Relaxed point defects in Sc4SeS5 (C2/m)

Each is one defect in a periodic cell, named by the atoms that it adds and removes. Nearby atoms may have rearranged, and its site needn't be the most stable one. Unless it was free, the lattice is the bulk crystal's, which may come from another functional.

Se in place of one S atom (S49Sc40Se11), loosely relaxed in r2SCAN:
100
Lattice="6.0383 -9.3302 7.3625 6.0383 9.3302 7.3625 -4.0546 0 14.7558" pbc="T T T"
Se 0 0 0.001
S 1.949 -1.876 2.395
S 1.949 1.872 2.394
S -1.008 -0.001 3.693
S 0.845 -1.872 6.386
S 0.845 1.871 6.386
Sc 3.359 -5.607 6.505
Sc 3.35 -1.896 6.518
Sc 3.35 1.896 6.517
Sc 3.36 5.605 6.505
Se 6.038 -5.594 7.363
Se 6.036 -1.863 7.36
Se -2.027 0 7.377
Se 6.036 1.861 7.361
Se 6.038 5.594 7.362
Sc 0.65 -0.001 8.241
S 3.158 -3.745 8.373
S 3.166 0 8.351
S 3.158 3.745 8.374
Sc 5.565 -7.461 9.357
Sc 5.573 -3.728 9.357
Sc 5.572 -0.002 9.355
Sc 5.572 3.728 9.357
Sc 5.565 7.459 9.357
S 7.997 -3.731 9.767
S -0.073 -1.867 9.786
S 7.997 -0.002 9.765
S -0.072 1.864 9.787
S 7.996 3.727 9.766
S 5.024 -1.864 11.05
S 5.025 1.862 11.048
S 5.029 -5.593 11.054
S -3.042 0 11.069
S 5.028 5.593 11.054
S 2.055 -3.731 12.336
S 2.054 0.001 12.332
S 2.054 3.732 12.336
Sc 4.482 -7.459 12.745
Sc 4.48 -3.727 12.746
Sc 4.478 0 12.745
Sc 4.479 3.726 12.745
Sc 4.482 7.46 12.746
S 6.887 -3.732 13.743
S 6.886 0 13.741
S 6.886 3.73 13.743
S -1.178 -1.867 13.755
S -1.178 1.864 13.756
Sc 1.331 -5.597 13.881
Sc 1.332 -1.865 13.878
Sc 9.398 0 13.866
Sc 1.332 1.865 13.878
Sc 1.331 5.595 13.882
Se 4.009 -5.595 14.742
Se 4.011 -1.864 14.739
Se 4.011 1.864 14.739
Se 4.009 5.593 14.743
Sc 6.684 -5.596 15.606
Sc 6.689 -1.866 15.601
Sc -1.376 -0.002 15.618
Sc 6.689 1.865 15.602
Sc 6.685 5.594 15.606
S 1.134 -3.73 15.74
S 9.198 -1.862 15.727
S 1.137 0 15.735
S 9.198 1.862 15.727
S 1.134 3.728 15.741
Sc 3.541 -7.463 16.738
Sc 3.544 -3.728 16.735
Sc 3.546 -0.001 16.732
Sc 3.543 3.725 16.737
Sc 3.541 7.462 16.738
S 5.969 -3.732 17.147
S 5.97 -0.002 17.145
S 5.968 3.729 17.147
S 2.997 -5.595 18.429
S 3.016 -1.866 18.431
S 3.014 1.864 18.432
S 2.997 5.595 18.429
Se -0.025 0.002 19.576
S 0.024 -3.747 19.717
S 8.094 -1.866 19.703
S 8.095 1.867 19.702
S 0.022 3.748 19.713
Sc 2.453 -7.461 20.124
Sc 2.449 -3.729 20.121
Sc 2.488 0 20.127
Sc 2.447 3.729 20.121
Sc 2.452 7.462 20.124
S 4.858 -3.731 21.118
S 4.87 -0.001 21.121
S 4.858 3.729 21.117
Sc 7.376 0 21.247
Sc 4.662 -5.595 22.976
Sc 4.665 -1.867 22.979
Sc 4.666 1.865 22.979
Sc 4.662 5.594 22.975
S 7.174 -1.868 23.104
S 7.175 1.868 23.104
S 6.065 -1.862 27.077
S 6.066 1.863 27.076

Se in place of one S atom (S49Sc40Se11, charge +1, atomic moments summing to 0.7 μB), relaxed in r2SCAN:
100
Lattice="6.0383 -9.3302 7.3625 6.0383 9.3302 7.3625 -4.0546 0 14.7558" pbc="T T T"
Se 0.003 0 0.004
S 1.968 -1.867 2.399
S 1.969 1.865 2.399
S -0.996 0 3.695
S 0.841 -1.878 6.392
S 0.843 1.875 6.392
Sc 3.357 -5.623 6.509
Sc 3.337 -1.938 6.545
Sc 3.341 1.939 6.543
Sc 3.361 5.622 6.509
Se 6.04 -5.598 7.365
Se -2.022 -0.001 7.384
Se 6.041 5.598 7.364
Sc 0.64 -0.002 8.241
S 3.172 -0.001 8.326
S 3.155 -3.76 8.379
S 3.157 3.759 8.379
Sc 5.568 -7.466 9.362
Sc 5.574 -3.734 9.359
Sc 5.58 0.001 9.355
Sc 5.578 3.733 9.358
Sc 5.57 7.463 9.361
S 8.001 -3.728 9.761
S -0.071 -1.867 9.79
S -0.071 1.863 9.789
S 8.002 3.727 9.764
S 5.019 -1.863 11.041
S 5.019 1.862 11.041
S 5.034 -5.595 11.054
S -3.038 0 11.07
S 5.034 5.595 11.054
S 2.054 -3.732 12.333
S 2.05 0.002 12.335
S 2.053 3.735 12.332
Sc 4.478 -7.464 12.747
Sc 4.481 -3.728 12.746
Sc 4.481 0.001 12.743
Sc 4.48 3.729 12.743
Sc 4.477 7.462 12.746
S 6.886 -3.728 13.747
S 6.886 0.002 13.742
S 6.885 3.728 13.747
S -1.175 -1.87 13.752
S -1.174 1.869 13.754
Sc 1.339 -5.601 13.88
Sc 1.336 -1.872 13.882
Sc 9.402 0 13.866
Sc 1.338 1.873 13.882
Sc 1.341 5.601 13.881
Se 4.011 -5.596 14.743
Se 4.011 -1.864 14.738
Se 4.011 1.865 14.738
Se 4.01 5.596 14.743
Sc 6.675 -5.593 15.609
Sc 6.689 -1.864 15.6
Sc -1.376 -0.003 15.597
Sc 6.688 1.866 15.601
Sc 6.672 5.59 15.611
S 1.134 -3.735 15.739
S 9.203 -1.858 15.729
S 1.134 0 15.738
S 9.202 1.859 15.729
S 1.134 3.735 15.74
Sc 3.538 -7.463 16.741
Sc 3.54 -3.732 16.732
Sc 3.544 0 16.724
Sc 3.54 3.733 16.733
Sc 3.539 7.462 16.741
S 5.965 -0.001 17.146
S 5.965 -3.728 17.151
S 5.964 3.725 17.153
S 2.997 -5.594 18.433
S 3.008 -1.866 18.428
S 3.005 1.866 18.428
S 2.996 5.595 18.432
Se -0.042 0.003 19.604
S 0.027 -3.752 19.72
S 8.094 -1.866 19.695
S 8.095 1.866 19.696
S 0.024 3.755 19.714
Sc 2.456 -7.465 20.124
Sc 2.462 -3.734 20.123
Sc 2.53 0.002 20.118
Sc 2.459 3.736 20.122
Sc 2.455 7.465 20.124
S 4.866 -3.728 21.117
S 4.881 0 21.118
S 4.864 3.729 21.115
Sc 7.394 -0.001 21.246
Se 1.979 -1.859 22.104
Se 1.98 1.86 22.105
Sc 4.666 -5.595 22.965
Sc 4.673 -1.869 22.97
Sc 4.671 1.872 22.972
Sc 4.663 5.594 22.967
S 7.176 -1.865 23.104
S 7.175 1.864 23.103
S 3.949 -0.002 24.512
S 6.067 -1.861 27.072
S 6.067 1.864 27.074

Se in place of one S atom (S24Sc20Se6, charge +2), relaxed in HSE06:
50
Lattice="8.0656 -5.5981 -0.0154 -2.0273 -7.4641 7.3779 -6.0383 -5.5981 -7.3625" pbc="T T T"
S -0.846 -9.322 -6.421
Sc 1.53 -13.056 -5.36
Sc 1.563 -9.332 -5.411
S -4.144 -7.491 -5.01
S -4.081 -3.786 -4.978
S 1.001 -14.91 -3.673
S 0.967 -11.149 -3.677
S 1.295 -7.465 -3.675
Se -1.871 -6.32 -2.819
S -1.814 -8.549 -2.675
S -1.973 -13.017 -2.396
S -1.999 -1.938 -2.384
Sc 0.468 -13.038 -1.979
Sc 0.624 -9.257 -1.997
Sc 0.669 -5.634 -1.989
S 2.867 -13.052 -0.957
S -5.198 -11.205 -0.989
Sc -2.702 -14.975 -0.924
S 2.894 -9.293 -0.934
S 2.904 -5.633 -0.943
Sc 5.414 -5.566 -0.911
Sc -2.76 -11.408 -0.701
Sc 5.348 -9.135 -0.669
Sc -2.753 -7.473 -0.563
Se -0.057 -11.13 -0.063
Se -0.047 -3.791 -0.057
Se -0.017 -14.925 -0.023
Se 8.04 -5.613 -0.038
Se 0.013 -7.451 0.052
Sc -5.458 -13.101 0.835
Sc 2.677 -3.73 0.843
Sc 2.636 -11.187 0.883
Sc -5.443 -9.36 0.888
S -2.912 -13.162 1.014
S -2.886 -9.434 0.98
Sc 2.631 -7.434 0.98
S 5.169 -7.378 1.044
S -2.881 -5.519 1.005
Sc -0.455 -13.074 1.971
Sc -0.455 -9.329 2.024
Sc -0.432 -5.586 2.036
S 1.942 -13.048 2.393
S 1.94 -9.346 2.454
S 1.969 -5.542 2.464
S -1.084 -11.242 3.678
S -1.048 -7.475 3.682
S 4.085 -11.211 4.908
Sc -1.578 -9.354 5.382
Sc -1.566 -5.601 5.375
S 0.82 -9.366 6.354

Se in place of one S atom (S24Sc20Se6, charge +1, atomic moments summing to 0.7 μB), relaxed in HSE06:
50
Lattice="8.0656 -5.5981 -0.0154 -2.0273 -7.4641 7.3779 -6.0383 -5.5981 -7.3625" pbc="T T T"
S -0.837 -9.31 -6.382
Sc 1.563 -9.336 -5.386
Sc -6.484 -7.455 -5.369
S 3.988 -9.35 -4.961
S -4.068 -7.45 -4.955
S 1.038 -11.199 -3.684
S 1.005 -7.452 -3.69
S -1.943 -13.087 -2.423
S -1.944 -9.405 -2.425
Se -2.05 -5.597 -2.372
Sc 0.472 -13.075 -2.006
Sc 0.485 -9.338 -1.997
Sc 0.623 -5.589 -1.985
S 2.864 -13.102 -0.991
S -5.19 -11.2 -0.978
S 2.87 -9.296 -0.99
S 2.907 -5.59 -0.974
Sc -2.667 -14.931 -0.868
Sc -2.676 -11.265 -0.873
Sc 5.424 -5.536 -0.875
Sc 5.351 -9.103 -0.835
Sc -2.724 -7.692 -0.828
Se 0.005 -14.938 -0.001
Se -8.053 -13.055 0.01
Se 0.012 -11.204 -0.013
Se -0.013 -7.464 -0.032
Se -0.002 -3.722 -0.025
Sc 2.675 -11.202 0.822
S -2.82 -5.597 0.772
Sc -5.386 -13.058 0.858
Sc -5.414 -9.351 0.894
Sc 2.65 -7.457 0.882
Sc 2.685 -3.708 0.864
S -2.87 -13.077 0.997
S -2.881 -9.41 1.017
S 5.181 -7.389 1.012
Sc -0.457 -13.069 1.974
Sc -0.448 -9.336 1.983
Sc -0.458 -5.598 1.972
S 1.963 -13.048 2.388
S 1.963 -9.349 2.391
S 1.939 -5.58 2.394
S 7.034 -9.335 3.636
S -1.024 -11.204 3.68
S -1.025 -7.461 3.656
S 4.107 -11.18 4.944
S -3.964 -9.26 4.954
Sc -1.533 -9.316 5.378
Sc -1.536 -5.592 5.368
S 0.852 -9.33 6.381

One interstitial Se atom (S25Sc20Se6), loosely relaxed in r2SCAN:
51
Lattice="8.0656 -5.5981 -0.0154 -2.0273 -7.4641 7.3779 -6.0383 -5.5981 -7.3625" pbc="T T T"
Se 2.058 -11.187 -7.184
S -0.862 -9.332 -6.257
Sc 1.489 -12.996 -5.337
Sc 1.589 -9.319 -5.329
S 4.034 -9.31 -4.877
S -4.06 -7.531 -4.752
S 0.994 -11.168 -3.563
S -6.944 -9.243 -3.607
S 1.023 -7.467 -3.555
Sc -4.463 -9.358 -2.941
S -1.999 -13.067 -2.311
S 6.092 -7.443 -2.334
S -1.972 -5.611 -2.254
S -2.016 -9.327 -2.24
Sc 0.377 -13.126 -1.88
Sc 0.546 -9.325 -1.906
Sc 0.47 -5.574 -1.859
S 2.968 -13.145 -1.073
S -5.063 -11.132 -1.014
S 2.9 -9.306 -0.922
Sc -2.653 -15.047 -0.816
Sc 5.436 -9.278 -0.788
S 2.798 -5.675 -0.772
Sc 5.425 -5.495 -0.832
Sc -2.632 -11.293 -0.596
Sc -2.596 -7.402 -0.6
Se 0.038 -11.208 0.058
Se 0.008 -7.471 0.139
Se -0.02 -3.734 0.134
Se 0.004 -14.891 0.169
Sc 2.648 -11.161 0.909
Sc -5.395 -9.375 0.905
Sc 2.68 -3.717 0.879
Sc -5.393 -13.016 0.966
Sc 2.707 -7.497 0.97
S 5.169 -7.446 1.092
S -2.924 -5.553 1.148
S -2.894 -13.112 1.15
S -2.867 -9.343 1.151
Sc -0.443 -13.098 2.098
Sc -0.478 -9.361 2.133
Sc -0.623 -5.671 2.219
S 2.017 -13.069 2.376
S 1.997 -9.345 2.445
S 1.911 -5.527 2.608
S -0.963 -11.218 3.84
S -0.874 -7.58 3.751
S 2.575 -11.205 4.944
Se 4.739 -11.21 4.974
Sc -1.568 -9.227 5.501
S 0.772 -9.245 6.592

One interstitial Se atom (S25Sc20Se6, charge +2), loosely relaxed in r2SCAN:
51
Lattice="8.0656 -5.5981 -0.0154 -2.0273 -7.4641 7.3779 -6.0383 -5.5981 -7.3625" pbc="T T T"
S -0.963 -9.366 -6.319
Sc -6.427 -7.414 -5.454
S -4.029 -7.443 -5.057
Se 3.789 -9.279 -4.781
Sc -1.545 -11.183 -4.385
S 0.957 -11.259 -3.747
S 0.952 -7.358 -3.729
S -1.945 -12.995 -2.554
S -1.896 -9.393 -2.619
S -2 -5.561 -2.462
S -2.066 -1.947 -2.465
Sc 0.631 -9.248 -2.19
Sc 0.48 -5.576 -2.119
Sc 0.574 -13.093 -1.992
S 2.915 -13.039 -1.056
S 2.95 -9.365 -1.134
S 2.876 -5.552 -1.149
S -5.171 -11.145 -0.987
Sc -2.676 -7.431 -1.003
Sc -2.582 -14.907 -0.852
Sc -2.668 -11.18 -0.876
Sc 5.334 -5.404 -0.858
Sc -2.661 -3.879 -0.791
Se 0.018 -14.911 -0.083
Se 0.027 -11.175 -0.091
Se 0.004 -7.434 -0.124
Se -0.026 -3.712 -0.057
Sc 2.614 -7.508 0.603
Sc 2.626 -3.653 0.641
Sc -5.405 -13.081 0.714
S -2.755 -9.237 0.748
Sc 2.643 -11.195 0.811
S -2.893 -13.029 0.923
Sc -5.343 -9.25 0.901
S 5.135 -7.352 0.989
S -2.875 -5.662 0.975
Sc -0.457 -13.129 1.925
Sc -0.415 -9.319 1.878
Sc -0.516 -5.588 1.951
S 2.009 -9.263 2.287
S 2.046 -5.594 2.266
S 1.97 -12.99 2.391
S -4.295 -10.408 3.075
S -1.023 -11.129 3.586
S -1.012 -7.446 3.609
S -0.965 -3.734 3.602
S 4.058 -11.132 4.923
Sc -1.411 -9.296 5.295
Sc -1.544 -5.566 5.377
S 0.928 -9.278 6.232
Se -2.057 -7.501 7.212

One interstitial Se atom (S25Sc20Se6, charge +4), loosely relaxed in r2SCAN:
51
Lattice="8.0656 -5.5981 -0.0154 -2.0273 -7.4641 7.3779 -6.0383 -5.5981 -7.3625" pbc="T T T"
S -0.88 -9.249 -6.362
Sc 1.34 -9.299 -5.362
Sc -6.444 -7.435 -5.344
S -4.018 -7.37 -4.966
S 1.008 -14.889 -3.699
S 1.054 -11.142 -3.69
S 1.058 -7.433 -3.679
S -1.928 -5.424 -2.523
S -1.944 -1.99 -2.511
S -1.936 -13.028 -2.44
S -1.942 -9.261 -2.412
Sc 0.48 -13.024 -2.013
Sc 0.494 -9.299 -1.963
Sc 0.692 -5.566 -1.952
S 2.916 -12.985 -1.069
S -5.187 -11.175 -1.016
S 2.926 -9.282 -0.986
S 2.941 -5.561 -0.974
Sc -2.61 -14.883 -0.932
Sc -2.662 -11.176 -0.916
Sc -2.696 -7.573 -0.766
Sc 5.389 -5.42 -0.793
Sc 5.358 -9.286 -0.633
Se 0.012 -14.941 0.03
Se -8.048 -13.028 0.01
Se 0.016 -11.165 0
Se 0.001 -7.396 -0.037
Se 0.027 -3.693 -0.017
Sc -5.334 -13.143 0.693
Sc -5.393 -9.199 0.687
Sc 2.684 -11.158 0.872
Sc 2.7 -7.437 0.912
Sc 2.624 -3.71 0.94
S -2.868 -12.996 1.026
S -2.893 -9.335 1.028
S 5.238 -7.359 0.973
S -2.843 -5.621 0.977
Sc -0.386 -13.062 1.968
Sc -0.377 -9.278 1.974
Sc -0.429 -5.551 2.018
S 2.017 -13.075 2.386
S -5.941 -11.17 2.449
S 2 -9.302 2.441
S 1.984 -5.576 2.45
Se -3.925 -11.191 3.382
S -0.96 -11.167 3.699
S -1.03 -7.452 3.672
S 4.079 -11.19 4.938
Sc -1.365 -9.281 5.396
Sc -1.533 -5.571 5.353
S 0.919 -9.375 6.323

One interstitial Se atom (S25Sc20Se6, charge +1, atomic moments summing to 0.7 μB), loosely relaxed in r2SCAN:
51
Lattice="8.0656 -5.5981 -0.0154 -2.0273 -7.4641 7.3779 -6.0383 -5.5981 -7.3625" pbc="T T T"
Se 2.062 -11.21 -7.189
S -0.85 -9.333 -6.289
Sc 1.49 -13.007 -5.333
Sc 1.591 -9.33 -5.325
S 4.038 -9.319 -4.883
S -4.058 -7.533 -4.762
S 0.985 -11.167 -3.567
S -6.948 -9.245 -3.606
S 1.022 -7.473 -3.566
Sc -4.468 -9.353 -2.939
S -2.006 -13.086 -2.29
S 6.093 -7.454 -2.342
S -1.973 -5.612 -2.256
S -2.021 -9.324 -2.243
Sc 0.394 -13.103 -1.892
Sc 0.541 -9.322 -1.905
Sc 0.467 -5.581 -1.863
S 2.957 -13.144 -1.065
S -5.065 -11.128 -1.005
S 2.892 -9.309 -0.921
Sc 5.425 -9.289 -0.789
S 2.811 -5.67 -0.781
Sc 5.423 -5.558 -0.81
Sc -2.671 -14.904 -0.683
Sc -2.632 -11.263 -0.604
Sc -2.604 -7.395 -0.603
Se -0.003 -14.91 0.136
Se 0.032 -11.206 0.065
Se 0.005 -7.469 0.137
Se -0.012 -3.729 0.121
Sc 2.642 -11.146 0.911
Sc -5.383 -9.378 0.909
Sc 2.676 -3.738 0.895
Sc -5.421 -13.016 0.961
Sc 2.701 -7.496 0.964
S 5.168 -7.454 1.094
S -2.91 -13.084 1.178
S -2.87 -9.339 1.156
S -2.928 -5.549 1.154
Sc -0.453 -13.095 2.103
Sc -0.487 -9.351 2.134
Sc -0.605 -5.652 2.189
S 2.007 -13.061 2.4
S 1.984 -9.332 2.452
S 1.917 -5.534 2.617
S -0.955 -11.217 3.839
S -0.922 -7.544 3.753
Se 4.776 -11.28 4.946
S 2.663 -11.225 4.9
Sc -1.572 -9.239 5.488
S 0.815 -9.281 6.562

One interstitial Se atom (S25Sc20Se6, charge +3, atomic moments summing to 0.7 μB), loosely relaxed in r2SCAN:
51
Lattice="8.0656 -5.5981 -0.0154 -2.0273 -7.4641 7.3779 -6.0383 -5.5981 -7.3625" pbc="T T T"
S -0.885 -9.247 -6.337
Sc 1.402 -9.337 -5.407
Sc -6.471 -7.456 -5.353
S -4.033 -7.411 -4.963
S 1.045 -11.175 -3.694
S 1.007 -7.457 -3.709
S -1.95 -13.066 -2.472
S -1.925 -9.326 -2.453
S -1.96 -5.545 -2.391
S -1.9 -1.854 -2.265
Sc 0.464 -13.072 -2.037
Sc 0.478 -9.332 -1.99
Sc 0.467 -5.581 -1.975
S 2.889 -13.032 -1.048
S -5.19 -11.233 -1.04
S 2.936 -9.296 -1.032
S 2.9 -5.596 -0.984
Sc -2.61 -14.917 -0.945
Sc -2.654 -11.193 -0.949
Sc -2.641 -7.474 -0.91
Sc 5.415 -9.436 -0.696
Sc 5.36 -5.492 -0.702
Se 0.006 -14.932 -0.006
Se -8.042 -13.059 0.009
Se 0.025 -11.231 -0.002
Se 0.023 -7.463 -0.011
Se 0.023 -3.706 -0.014
Sc -5.326 -9.332 0.631
Sc -5.355 -13.17 0.739
Sc 2.724 -11.099 0.739
S -2.901 -13.055 0.941
Sc 2.7 -7.456 0.899
Sc 2.64 -3.741 0.913
S -2.888 -9.35 0.957
S 5.221 -7.454 1.018
S -2.877 -5.666 1.046
Sc -0.654 -13.073 1.949
Sc -0.446 -9.341 1.94
Sc -0.439 -5.604 2.001
S 1.945 -16.831 2.387
S 1.92 -13.019 2.408
S 1.979 -9.378 2.386
S 1.972 -5.598 2.438
Se 2.358 -14.919 3.656
S -1.033 -11.198 3.657
S -1.019 -7.494 3.661
S -1.001 -3.741 3.675
S 4.05 -11.258 4.961
Sc -1.325 -9.334 5.338
Sc -1.583 -5.605 5.346
S 0.914 -9.383 6.337

One interstitial Se atom (S25Sc20Se6, charge +4), relaxed in HSE06:
51
Lattice="8.0656 -5.5981 -0.0154 -2.0273 -7.4641 7.3779 -6.0383 -5.5981 -7.3625" pbc="T T T"
S -0.882 -9.234 -6.359
Sc 1.336 -9.302 -5.354
Sc -6.449 -7.436 -5.352
S -4.03 -7.355 -4.969
S 1.019 -14.889 -3.696
S 1.068 -11.137 -3.686
S 1.061 -7.435 -3.682
S -1.922 -5.394 -2.551
S -1.936 -2.03 -2.531
S -1.912 -13.046 -2.435
S -1.931 -9.266 -2.394
Sc 0.492 -13.025 -2.011
Sc 0.502 -9.296 -1.952
Sc 0.692 -5.559 -1.965
S 2.916 -12.978 -1.044
S -5.194 -11.169 -0.994
S 2.921 -9.277 -0.964
Sc -2.602 -14.881 -0.924
Sc -2.662 -11.193 -0.925
S 2.927 -5.553 -0.947
Sc -2.7 -7.597 -0.759
Sc 5.377 -5.39 -0.785
Sc 5.355 -9.302 -0.65
Se 0.009 -18.629 -0.009
Se 0.02 -14.95 0.038
Se 0.015 -11.167 -0.005
Se -0.009 -7.385 -0.047
Se 0.024 -3.695 -0.025
Sc -5.327 -13.137 0.7
Sc -5.396 -9.193 0.707
Sc 2.674 -11.146 0.885
Sc 2.695 -7.433 0.92
S 5.246 -7.355 0.933
S -2.863 -13.002 0.999
S -2.899 -9.364 1.021
S -2.839 -5.637 0.957
Sc 2.615 -3.704 0.958
Sc -0.396 -13.06 1.951
Sc -0.406 -9.275 1.96
Sc -0.429 -5.551 2.013
S 2.003 -13.068 2.381
S 1.964 -9.29 2.432
S -5.903 -11.169 2.458
S 1.972 -5.578 2.452
Se -3.906 -11.177 3.373
S -0.958 -11.168 3.691
S -1.023 -7.456 3.674
S 4.087 -11.188 4.945
Sc -1.35 -9.29 5.39
Sc -1.533 -5.573 5.356
S 0.922 -9.386 6.345

One interstitial Se atom (S25Sc20Se6, charge +1, atomic moments summing to 0.7 μB), relaxed in HSE06:
51
Lattice="8.0656 -5.5981 -0.0154 -2.0273 -7.4641 7.3779 -6.0383 -5.5981 -7.3625" pbc="T T T"
Se 2.059 -11.209 -7.187
S -0.85 -9.328 -6.299
Sc 1.496 -13.008 -5.335
Sc 1.577 -9.333 -5.322
S 4.018 -9.315 -4.897
S -4.06 -7.534 -4.747
S 0.977 -11.177 -3.564
S -6.934 -9.245 -3.608
S 1.017 -7.47 -3.565
Sc -4.47 -9.349 -2.936
S -1.998 -13.084 -2.271
S -2.034 -9.325 -2.253
S 6.105 -7.446 -2.336
S -1.968 -5.62 -2.25
Sc 0.398 -13.113 -1.885
Sc 0.534 -9.323 -1.914
Sc 0.466 -5.574 -1.867
S 2.961 -13.153 -1.067
S -5.053 -11.114 -1.004
S 2.882 -9.306 -0.912
Sc 5.427 -9.29 -0.798
S 2.808 -5.664 -0.772
Sc 5.425 -5.553 -0.81
Sc -2.682 -14.892 -0.67
Sc -2.624 -11.251 -0.596
Sc -2.596 -7.402 -0.604
Se -0.017 -14.919 0.137
Se 0.037 -11.206 0.059
Se 0.013 -7.471 0.13
Se -0.011 -3.732 0.121
Sc 2.642 -11.147 0.91
Sc -5.388 -9.376 0.905
Sc 2.668 -3.732 0.908
Sc -5.425 -13.017 0.966
Sc 2.697 -7.493 0.977
S 5.173 -7.452 1.073
S -2.922 -5.547 1.139
S -2.909 -13.081 1.174
S -2.867 -9.333 1.152
Sc -0.453 -13.098 2.1
Sc -0.488 -9.354 2.125
Sc -0.605 -5.661 2.189
S 1.998 -13.06 2.386
S 1.977 -9.34 2.454
S 1.908 -5.522 2.627
S -0.92 -7.559 3.74
S -0.95 -11.218 3.832
Se 4.797 -11.305 4.945
S 2.679 -11.217 4.916
Sc -1.567 -9.24 5.485
S 0.808 -9.281 6.578

One interstitial Se atom (S25Sc20Se6), relaxed in HSE06:
51
Lattice="8.0656 -5.5981 -0.0154 -2.0273 -7.4641 7.3779 -6.0383 -5.5981 -7.3625" pbc="T T T"
Se 2.056 -11.189 -7.181
S -0.857 -9.333 -6.273
Sc 1.494 -12.997 -5.338
Sc 1.577 -9.32 -5.33
S 4.018 -9.313 -4.894
S -4.061 -7.535 -4.74
S 0.989 -11.174 -3.561
S -6.929 -9.245 -3.609
S 1.018 -7.466 -3.551
Sc -4.464 -9.354 -2.937
S -1.987 -13.059 -2.298
S -2.029 -9.327 -2.251
S 6.107 -7.442 -2.329
S -1.967 -5.62 -2.245
Sc 0.381 -13.134 -1.878
Sc 0.537 -9.327 -1.913
Sc 0.468 -5.567 -1.861
S 2.97 -13.154 -1.074
S -5.05 -11.114 -1.01
S 2.889 -9.305 -0.913
Sc -2.649 -15.048 -0.819
Sc 5.436 -9.277 -0.797
S 2.791 -5.672 -0.761
Sc 5.424 -5.494 -0.837
Sc -2.623 -11.285 -0.593
Sc -2.591 -7.411 -0.602
Se 0.046 -11.209 0.055
Se 0.013 -7.474 0.132
Se -0.018 -3.733 0.132
Se -0.003 -14.886 0.18
Sc 2.65 -11.16 0.908
Sc -5.398 -9.373 0.904
Sc 2.677 -3.716 0.892
Sc -5.394 -13.02 0.969
Sc 2.704 -7.495 0.982
S -2.887 -13.112 1.139
S -2.863 -9.34 1.147
S 5.175 -7.448 1.074
S -2.918 -5.551 1.13
Sc -0.446 -13.098 2.101
Sc -0.479 -9.366 2.124
Sc -0.623 -5.675 2.213
S 2.013 -13.06 2.371
S 1.988 -9.353 2.445
S 1.901 -5.516 2.618
S -0.873 -7.588 3.734
S -0.959 -11.216 3.837
S 2.562 -11.204 4.96
Se 4.735 -11.208 4.997
Sc -1.562 -9.222 5.498
S 0.772 -9.251 6.605

One interstitial Se atom (S25Sc20Se6, charge +3, atomic moments summing to 0.7 μB), loosely relaxed in HSE06:
51
Lattice="8.0656 -5.5981 -0.0154 -2.0273 -7.4641 7.3779 -6.0383 -5.5981 -7.3625" pbc="T T T"
S -0.861 -9.254 -6.397
Sc 1.326 -9.309 -5.368
Sc -6.436 -7.42 -5.347
S -4.008 -7.374 -4.976
S 1.085 -11.134 -3.666
S -7.017 -9.285 -3.675
S 1.046 -7.417 -3.686
S -1.897 -13.051 -2.47
S -1.907 -9.267 -2.412
S -1.97 -5.383 -2.442
S -1.898 -1.82 -2.319
Sc 0.495 -13.027 -2.01
Sc 0.524 -9.283 -1.95
Sc 0.687 -5.543 -1.966
Sc -2.614 -14.922 -0.974
S 2.921 -12.985 -1.044
S -5.168 -11.172 -1.011
Sc -2.642 -11.198 -0.955
S 2.93 -9.26 -0.952
S 2.927 -5.564 -0.955
Sc -2.688 -7.581 -0.782
Sc 5.428 -5.502 -0.847
Sc 5.389 -9.171 -0.642
Se 0.042 -18.59 0.036
Se 0.033 -14.949 0.031
Se 0.031 -11.162 -0.01
Se -0.007 -7.386 -0.041
Se 0.04 -3.694 0.009
Sc -5.312 -13.154 0.684
Sc -5.379 -9.204 0.713
S -2.81 -13.069 0.89
Sc 2.703 -11.147 0.876
Sc 2.693 -7.419 0.93
S -2.821 -5.606 0.933
Sc 2.653 -3.708 0.923
S -2.886 -9.37 0.994
S 5.22 -7.331 1.064
Sc -0.398 -13.049 1.954
Sc -0.423 -9.282 1.98
Sc -0.432 -5.55 2.013
S 2.008 -13.068 2.374
S -5.993 -11.231 2.396
S 1.961 -9.303 2.423
S 1.976 -5.561 2.448
Se -4.006 -11.416 3.266
S -1.023 -11.17 3.683
S -1.008 -7.443 3.67
S 4.119 -11.207 4.916
Sc -1.461 -9.256 5.413
Sc -1.524 -5.569 5.356
S 0.9 -9.391 6.318

One interstitial Se atom (S25Sc20Se6, charge +2), relaxed in HSE06:
51
Lattice="8.0656 -5.5981 -0.0154 -2.0273 -7.4641 7.3779 -6.0383 -5.5981 -7.3625" pbc="T T T"
S -0.978 -9.375 -6.327
Sc -6.435 -7.417 -5.449
S -4.042 -7.445 -5.065
Se 3.8 -9.268 -4.786
Sc -1.541 -11.179 -4.393
S 0.94 -11.266 -3.744
S 0.951 -7.336 -3.708
S -1.942 -12.991 -2.571
S -1.886 -9.403 -2.632
S -1.995 -5.55 -2.463
S -2.05 -1.959 -2.459
Sc 0.631 -9.244 -2.193
Sc 0.477 -5.562 -2.11
Sc 0.568 -13.102 -1.993
S 2.943 -9.366 -1.117
S 2.867 -5.553 -1.138
S 2.91 -13.04 -1.035
S -5.181 -11.143 -0.957
Sc -2.671 -7.436 -1.021
Sc -2.578 -14.904 -0.856
Sc -2.663 -11.181 -0.892
Sc 5.331 -5.408 -0.865
Sc -2.663 -3.878 -0.791
Se 0.025 -14.917 -0.086
Se 0.026 -11.177 -0.098
Se -0.001 -7.434 -0.125
Se -0.031 -3.704 -0.054
Sc 2.604 -7.502 0.607
Sc 2.617 -3.66 0.643
Sc -5.4 -13.089 0.722
S -2.755 -9.241 0.736
Sc 2.64 -11.19 0.822
S -2.882 -13.023 0.905
Sc -5.345 -9.238 0.911
S 5.132 -7.341 0.99
S -2.864 -5.669 0.962
Sc -0.454 -13.132 1.927
Sc -0.415 -9.327 1.871
Sc -0.503 -5.591 1.95
S 1.999 -9.254 2.284
S 2.06 -5.593 2.279
S 1.962 -12.986 2.394
S -4.293 -10.398 3.073
S -1.02 -11.131 3.584
S -1.009 -7.45 3.597
S -0.963 -3.742 3.6
S 4.066 -11.132 4.935
Sc -1.404 -9.297 5.286
Sc -1.542 -5.573 5.376
S 0.925 -9.282 6.244
Se -2.051 -7.509 7.208
